Relaxed surfaces of SCd3Sb2 (P-6m2)

Miller indices refer to the conventional cell with roughly a = 4.6 Å, c = 10.3 Å. A slab's termination, or an adsorbate's site, needn't be the most stable one. Unless it was free, the lattice is the bulk crystal's, which may come from another functional.

A (0001) slab (6 Cd, 2 S and 4 Sb atoms), relaxed in r2SCAN+rVV10 with the first 4 atoms held:
12
Lattice="4.6624 0 0 -2.3312 4.0378 0 0 0 30.6136" pbc="T T F"
Sb 0 2.692 13.351
Cd 0 0 13.923
S 0 0 16.691
Cd 0 2.692 16.691
S 0 0 7.146
Cd 0 2.692 7.28
Cd 0 0 9.847
Sb 0 2.692 10.545
Cd 0 0 19.413
Sb 0 2.692 20.059
Sb 0 2.692 22.915
Cd 0 0 23.099
